Relaxed structures from a DFT study of Cl on O's site next to interstitial H in Cu2O (Pn-3m)

They can include metastable forms and reference structures, such as a clean host or a free molecule. Learned potentials proposed many of the starting structures, and made any amorphous part.

The perfect supercell (80 Cu and 40 O atoms), relaxed in HSEsol:
120
Lattice="-8.4545 4.2272 8.4545 8.4545 -8.4545 4.2272 8.4545 4.2272 8.4545" pbc="T T T"
O 0.001 0.001 0
Cu 1.057 -1.056 1.057
O 2.113 -2.114 2.114
Cu 3.17 -1.057 3.17
Cu 1.057 1.057 3.17
O 4.227 -4.227 4.227
O 0 0 4.227
O 4.228 0 4.227
Cu 7.398 -7.397 5.284
Cu 5.284 -5.284 5.284
Cu 3.17 -3.17 5.284
Cu 7.397 -3.17 5.285
Cu 1.057 -1.057 5.284
Cu 5.284 -1.057 5.284
Cu -1.057 1.057 5.284
Cu 3.171 1.057 5.284
O 6.34 -6.341 6.341
O 2.113 -2.114 6.341
O 6.341 -2.113 6.341
O -2.114 2.113 6.341
O 2.113 2.113 6.341
O 6.341 2.114 6.341
Cu 7.397 -5.284 7.398
Cu 1.057 -3.17 7.398
Cu 5.284 -3.17 7.398
Cu 9.511 -3.17 7.398
Cu -1.057 -1.057 7.398
Cu 3.17 -1.057 7.397
Cu 7.398 -1.056 7.398
Cu -3.171 1.057 7.398
Cu 1.057 1.057 7.397
Cu 5.284 1.057 7.398
Cu -5.284 3.17 7.398
Cu -1.057 3.17 7.398
Cu 3.17 3.17 7.398
Cu 7.398 3.171 7.398
O 4.227 -4.227 8.455
O 8.454 -4.227 8.455
O 0 0 8.454
O 4.228 0 8.454
O 8.455 0 8.455
O -4.227 4.227 8.455
O 0 4.227 8.455
O 4.227 4.227 8.455
Cu 5.284 -5.284 9.511
Cu 9.511 -5.284 9.511
Cu 3.17 -3.17 9.511
Cu 7.397 -3.17 9.512
Cu 11.624 -3.17 9.512
Cu 1.057 -1.057 9.511
Cu 5.284 -1.057 9.511
Cu 9.511 -1.057 9.512
Cu -1.057 1.057 9.511
Cu 3.17 1.057 9.511
Cu 7.397 1.057 9.512
Cu -3.17 3.17 9.512
Cu 1.057 3.17 9.511
Cu 5.284 3.17 9.512
O 2.113 -2.113 10.568
O 6.34 -2.113 10.568
O 10.567 -2.114 10.569
O -2.114 2.114 10.569
O 2.113 2.113 10.568
O 6.34 2.114 10.569
Cu 1.057 -3.17 11.625
Cu 5.284 -3.17 11.625
Cu 9.511 -3.171 11.625
Cu 13.738 -3.17 11.625
Cu -1.057 -1.057 11.625
Cu 3.17 -1.057 11.625
Cu 7.397 -1.057 11.625
Cu 11.625 -1.057 11.625
Cu -3.17 1.057 11.625
Cu 1.057 1.057 11.625
Cu 5.284 1.057 11.625
Cu 9.511 1.057 11.625
Cu -1.057 3.171 11.625
Cu 3.17 3.17 11.625
Cu 7.397 3.17 11.625
Cu -3.17 5.284 11.625
Cu 1.057 5.284 11.625
Cu 5.284 5.284 11.625
O 0 0 12.682
O 4.227 0 12.682
O 8.455 0 12.682
O 0 4.227 12.682
O 4.227 4.227 12.682
Cu 3.171 -3.17 13.739
Cu 7.398 -3.171 13.739
Cu 11.625 -3.171 13.739
Cu 1.057 -1.056 13.739
Cu 5.284 -1.057 13.739
Cu 9.511 -1.057 13.739
Cu 3.17 1.057 13.739
Cu 7.397 1.057 13.739
Cu 1.057 3.17 13.739
Cu 5.284 3.17 13.739
Cu -1.056 5.285 13.739
Cu 3.17 5.284 13.739
O 2.113 -2.113 14.795
O 6.341 -2.113 14.796
O 10.568 -2.114 14.796
O 2.113 2.113 14.796
O 6.34 2.113 14.796
O 2.114 6.341 14.795
Cu 3.17 -1.057 15.852
Cu 7.398 -1.057 15.853
Cu 11.625 -1.057 15.852
Cu 5.284 1.057 15.852
Cu 3.17 3.171 15.853
Cu 1.057 5.284 15.852
O 4.227 0 16.909
O 8.455 0 16.909
O 4.227 4.228 16.909
Cu 5.284 -1.056 17.966
Cu 9.512 -1.057 17.966
Cu 7.397 1.057 17.966
Cu 5.284 3.171 17.966
Cu 3.17 5.284 17.966
O 6.34 2.114 19.023

A periodic cell (1 Cl, 80 Cu, 1 H and 39 O atoms, charge +1, net moment 1 μB), relaxed in HSEsol:
121
Lattice="-8.4545 4.2272 8.4545 8.4545 -8.4545 4.2272 8.4545 4.2272 8.4545" pbc="T T T"
Cu 1.047 -1.049 1.041
O 2.121 -2.047 2.132
Cu 0.993 1.015 2.942
Cu 3.179 -1.007 3.202
O 4.258 -4.211 4.209
O 4.215 0.03 4.284
O 0.06 0.078 4.282
Cu 7.373 -7.471 5.217
Cu 5.264 -5.341 5.227
Cu 7.394 -3.155 5.214
Cu -1.28 0.996 5.233
Cu 3.197 -3.202 5.299
Cu 1.116 -1.063 5.342
Cu 5.31 -1.078 5.253
Cu 1.107 1.456 5.344
Cu 3.349 0.697 5.836
O 6.289 -6.443 6.267
O 6.354 -2.137 6.326
O 6.229 2.071 6.339
O -2.157 2.155 6.349
O 2.151 -2.173 6.392
Cu 7.285 -5.265 7.223
Cu 9.457 -3.016 7.191
Cu 1.052 -3.209 7.426
Cu 5.281 -3.192 7.37
Cu -1.027 -1.014 7.412
Cu 7.384 -1.044 7.376
Cu -3.192 1.096 7.425
Cu 7.329 3.128 7.361
Cu -5.319 3.16 7.398
Cu -1.117 3.208 7.445
Cu 3.268 -1.203 7.5
Cu 5.287 0.97 7.463
Cu 3.253 2.534 7.489
Cu 1.605 0.704 7.589
O 8.32 -4.088 8.215
O 4.132 4.046 8.337
O 4.202 -4.231 8.421
O 0.059 0.015 8.449
O 8.401 0.042 8.439
O -4.279 4.197 8.486
O 4.375 -0.181 8.581
H 8.933 -4.603 8.778
Cu 11.685 -2.972 9.422
Cu 1.083 3.144 9.444
Cu 5.241 -5.263 9.51
Cu 3.159 -3.197 9.516
Cu 7.342 -3.095 9.461
Cu 1.037 -1.086 9.539
Cu 9.488 -0.98 9.493
Cu 3.264 0.965 9.507
Cu -1.014 1.07 9.482
Cu 7.388 1.107 9.529
Cu 5.255 3.147 9.472
Cu -3.179 3.159 9.518
Cu 5.413 -1.156 9.692
Cl 10.197 -5.049 10.183
O 10.55 -2.013 10.545
O -2.083 2.112 10.542
O 2.16 2.069 10.469
O 2.122 -2.129 10.582
O 6.36 2.189 10.59
O 6.458 -2.177 10.762
Cu 1.068 1.059 11.54
Cu 13.648 -3.279 11.588
Cu 1.043 -3.2 11.598
Cu -1.091 -1.073 11.596
Cu 3.191 -1.068 11.624
Cu 11.63 -1.001 11.601
Cu -3.137 1.063 11.602
Cu 5.325 1.088 11.626
Cu 3.165 3.144 11.567
Cu -1.057 3.196 11.598
Cu 5.239 5.227 11.593
Cu 1.066 5.288 11.578
Cu 5.304 -3.217 11.724
Cu 9.458 -2.987 11.7
Cu 7.49 -1.033 11.749
Cu 9.549 1.128 11.67
Cu 7.433 3.233 11.657
Cu -3.203 5.307 11.661
O -0.016 0.026 12.593
O 4.261 0.008 12.65
O -0.032 4.288 12.648
O 8.454 -4.2 12.697
O 4.18 4.204 12.667
O 8.527 0.082 12.762
Cu 11.613 -3.289 13.64
Cu 3.148 -3.139 13.726
Cu 9.576 -1.06 13.746
Cu 1.051 -1.005 13.655
Cu 5.285 -1.047 13.742
Cu 3.21 1.099 13.676
Cu 1.073 3.248 13.663
Cu 5.274 3.198 13.73
Cu -1.118 5.301 13.72
Cu 3.134 5.282 13.715
Cu 7.391 -3.178 13.778
Cu 7.437 1.124 13.783
O 10.634 -2.183 14.735
O 2.092 -2.041 14.739
O 2.178 2.219 14.691
O 6.314 -2.117 14.811
O 6.358 2.187 14.799
O 2.089 6.344 14.775
Cu 11.64 -1.1 15.813
Cu 3.202 -0.984 15.755
Cu 5.309 1.1 15.835
Cu 3.195 3.227 15.837
Cu 1.022 5.305 15.835
Cu 7.363 -1.056 15.864
O -0.02 8.396 16.845
O 8.407 0.004 16.927
O 4.231 0.051 16.869
O 4.229 4.259 16.942
Cu 5.212 -1.064 17.949
Cu 9.473 -1.06 17.961
Cu 7.345 1.045 17.992
Cu 5.256 3.161 17.994
Cu 3.175 5.333 17.989
O 6.272 2.069 19.062

A periodic cell (1 Cl, 80 Cu, 1 H and 39 O atoms), relaxed in HSEsol:
121
Lattice="-8.4545 4.2272 8.4545 8.4545 -8.4545 4.2272 8.4545 4.2272 8.4545" pbc="T T T"
Cu 1.039 -1.042 1.031
O 2.13 -2.061 2.081
Cu 3.288 -0.948 2.998
Cu 1.02 1.094 3.093
O -0.039 0.008 4.134
O 4.367 0.13 4.067
O 4.161 -4.128 4.302
Cu 3.146 -2.707 5.024
Cu 1.401 -0.797 4.978
Cu 5.329 -0.983 5.198
Cu 3.287 1.189 5.159
Cu 7.37 -7.377 5.278
Cu 5.226 -5.209 5.332
Cu 7.347 -3.137 5.312
Cu -1.02 1.022 5.28
H 2.859 -1.145 5.363
O 6.326 -6.3 6.324
O 6.242 -2.102 6.341
O 2.14 2.1 6.29
O 6.256 2.039 6.416
O -1.991 2.011 6.462
Cu 3.131 -0.859 6.933
Cl 2.13 -3.064 7.208
Cu 1.102 1.009 7.339
Cu 7.397 -5.271 7.397
Cu 9.495 -3.168 7.395
Cu 7.341 -1.076 7.388
Cu -1.12 -0.975 7.356
Cu 5.193 0.951 7.427
Cu -0.951 3.141 7.44
Cu -5.214 3.166 7.426
Cu 3.15 3.16 7.388
Cu 5.354 -3.236 7.477
Cu -3.147 1.009 7.453
Cu 7.321 3.115 7.458
O 4.111 -0.163 8.395
O 0.017 -0.016 8.413
O 8.434 -0.043 8.435
O 8.455 -4.222 8.467
O 4.154 4.214 8.496
O 8.402 4.222 8.453
O 4.402 -4.342 8.587
Cu 9.53 -5.278 9.496
Cu 7.425 -3.138 9.529
Cu 11.655 -3.147 9.507
Cu 1.01 -1.12 9.499
Cu 5.239 -1.124 9.474
Cu 9.52 -1.053 9.504
Cu 3.131 0.946 9.464
Cu -1.026 1.032 9.507
Cu 7.377 1.021 9.478
Cu 1.117 3.139 9.502
Cu 5.243 3.147 9.504
Cu -3.119 3.166 9.511
Cu 5.442 -5.378 9.632
Cu 3.3 -3.288 9.652
O 2.089 -2.192 10.531
O 2.138 2.043 10.543
O 6.318 2.078 10.528
O 10.627 -2.054 10.56
O 6.388 -2.048 10.574
O -2.095 2.075 10.571
Cu -3.064 5.372 11.438
Cu 1.035 -3.206 11.622
Cu 5.337 -3.139 11.61
Cu 9.592 -3.135 11.607
Cu 3.114 -1.095 11.574
Cu 7.451 -0.982 11.623
Cu 5.235 1.044 11.571
Cu 1.052 1.05 11.625
Cu 9.56 1.133 11.65
Cu 3.169 3.136 11.588
Cu -1.054 3.161 11.618
Cu 7.361 3.162 11.56
Cu 5.273 5.304 11.592
Cu 13.65 -3.127 11.72
Cu -1.094 -0.992 11.705
Cu 11.62 -0.983 11.671
Cu -3.19 1.074 11.658
Cu 1.054 5.303 11.654
O 4.143 0.014 12.611
O 4.215 4.22 12.626
O 4.3 -4.207 12.683
O 8.572 -4.226 12.66
O -0.009 0.055 12.731
O 8.503 0.072 12.705
O -0.033 4.246 12.682
Cu 7.496 -3.134 13.64
Cu 5.267 -1.005 13.616
Cu 3.209 -3.15 13.71
Cu 1.061 -1.03 13.742
Cu 3.119 1.064 13.701
Cu 7.385 1.11 13.71
Cu 1.024 3.18 13.726
Cu 5.263 3.181 13.691
Cu 3.196 5.26 13.735
Cu 11.59 -3.155 13.79
Cu 9.516 -1.048 13.762
Cu -1.112 5.251 13.784
O 6.413 -2.026 14.596
O 2.14 -2.095 14.764
O 2.079 2.113 14.775
O 6.314 2.146 14.773
O 10.575 -2.08 14.86
O 2.194 6.285 14.869
Cu 3.189 -1.04 15.837
Cu 3.137 3.156 15.837
Cu 5.282 1.068 15.851
Cu 1.079 5.241 15.878
Cu 7.278 -1.178 15.953
Cu 11.769 -1.197 15.979
Cu 8.45 1.114 16.004
O 4.247 -0.001 16.916
O 4.187 4.203 16.905
O 8.112 -0.289 17.292
Cu 3.155 5.297 17.948
Cu 5.241 -1.094 18.018
Cu 5.218 3.201 18.025
Cu 9.425 -1.198 18.155
Cu 7.188 0.953 18.238
O 6.24 2.203 19.157

A periodic cell (1 Cl, 80 Cu, 1 H and 39 O atoms, charge -1, net moment 1 μB), relaxed in HSEsol:
121
Lattice="-8.4545 4.2272 8.4545 8.4545 -8.4545 4.2272 8.4545 4.2272 8.4545" pbc="T T T"
Cu 1.052 -1.026 1.042
O 2.1 -2.051 2.132
Cu 3.264 -0.93 3.04
Cu 1.114 1.083 3.071
O 0.086 -0.017 4.082
O 4.369 0.145 4.085
O 4.085 -4.068 4.366
Cu 3.039 -2.593 5.028
Cu 7.394 -7.355 5.237
Cu 5.288 -0.999 5.227
Cu 3.27 1.181 5.178
Cu 5.2 -5.168 5.336
Cu 7.316 -3.148 5.31
H 2.468 -1.069 5.294
Cu -0.894 0.913 5.292
Cu 0.786 -1.289 5.464
O 6.341 -6.279 6.275
O 2.121 2.06 6.341
O 6.207 -2.137 6.363
O 6.321 2.062 6.385
O -1.839 1.812 6.579
Cu 3.062 -0.796 6.817
Cu -1.059 -1.099 7.316
Cu 7.428 -5.288 7.38
Cu 9.489 -3.176 7.398
Cl 2.664 -3.078 7.384
Cu 7.313 -1.091 7.384
Cu 1.079 0.944 7.388
Cu 5.221 0.972 7.372
Cu 7.384 3.149 7.41
Cu 3.14 3.156 7.401
Cu -3.107 0.907 7.532
Cu -5.199 3.139 7.455
Cu -0.895 3.062 7.52
Cu 5.46 -3.344 7.564
O 4.113 -0.144 8.308
O 8.404 -0.041 8.424
O 8.481 -4.252 8.48
O 0.004 -0.077 8.487
O -4.117 4.211 8.485
O 4.599 -4.517 8.728
Cu 5.217 -1.124 9.408
Cu 3.144 0.94 9.417
Cu 9.538 -5.316 9.522
Cu 7.428 -3.161 9.52
Cu 1.08 -1.16 9.514
Cu 9.487 -1.039 9.517
Cu 7.36 1.043 9.47
Cu 1.118 3.145 9.517
Cu 5.247 3.189 9.485
Cu 11.614 -3.137 9.565
Cu -1.032 0.978 9.568
Cu -3.105 3.131 9.558
Cu 3.445 -3.4 9.742
Cu 5.612 -5.566 9.758
O 2.2 -2.224 10.525
O 6.343 -2.072 10.527
O 2.15 2.02 10.524
O 6.321 2.126 10.52
O 10.593 -2.021 10.599
O -2.097 2.038 10.628
Cu 7.412 3.191 11.539
Cu -3.043 5.416 11.497
Cu 1.103 -3.206 11.602
Cu 5.353 -3.164 11.625
Cu 9.562 -3.114 11.643
Cu 3.173 -1.094 11.573
Cu 7.393 -1.013 11.59
Cu 1.047 1.037 11.609
Cu 5.247 1.08 11.566
Cu 3.162 3.147 11.554
Cu -1.044 3.16 11.625
Cu 5.299 5.31 11.551
Cu 1.096 5.356 11.622
Cu 13.693 -3.153 11.658
Cu -1.085 -1.03 11.657
Cu 11.58 -0.939 11.714
Cu -3.234 1.083 11.715
Cu 9.498 1.133 11.678
O 4.166 0.04 12.615
O 0.006 4.276 12.631
O 4.186 4.267 12.577
O -0.008 -4.212 12.655
O 8.547 -4.201 12.71
O 12.61 -4.203 12.693
O 8.423 0.03 12.679
O -0.044 0.053 12.706
Cu 5.287 -0.966 13.647
Cu 3.245 -3.156 13.71
Cu 7.478 -3.095 13.692
Cu 1.053 -1.015 13.711
Cu 3.108 1.077 13.696
Cu 7.369 1.161 13.75
Cu 1.021 3.196 13.705
Cu 5.151 3.193 13.68
Cu -1.061 5.286 13.735
Cu 3.178 5.277 13.733
Cu 11.608 -3.098 13.769
Cu 9.51 -0.977 13.784
O 2.167 -2.063 14.716
O 6.426 -1.965 14.666
O 2.049 2.121 14.771
O 6.128 2.14 14.777
O 10.621 -2.001 14.852
O 2.175 6.298 14.878
Cu 8.908 1.213 15.659
Cu 3.175 -1.041 15.853
Cu 7.417 -1.027 15.884
Cu 5.158 1.064 15.875
Cu 3.098 3.156 15.862
Cu 1.052 5.251 15.875
Cu 11.876 -1.25 16.04
O 4.19 -0.017 16.984
O 4.138 4.183 16.967
O 8.418 -0.082 17.065
Cu 5.277 -1.079 18.015
Cu 5.224 3.154 18.022
Cu 3.123 5.299 18.003
Cu 9.535 -1.113 18.066
Cu 7.364 1.017 18.056
O 6.313 2.125 19.068
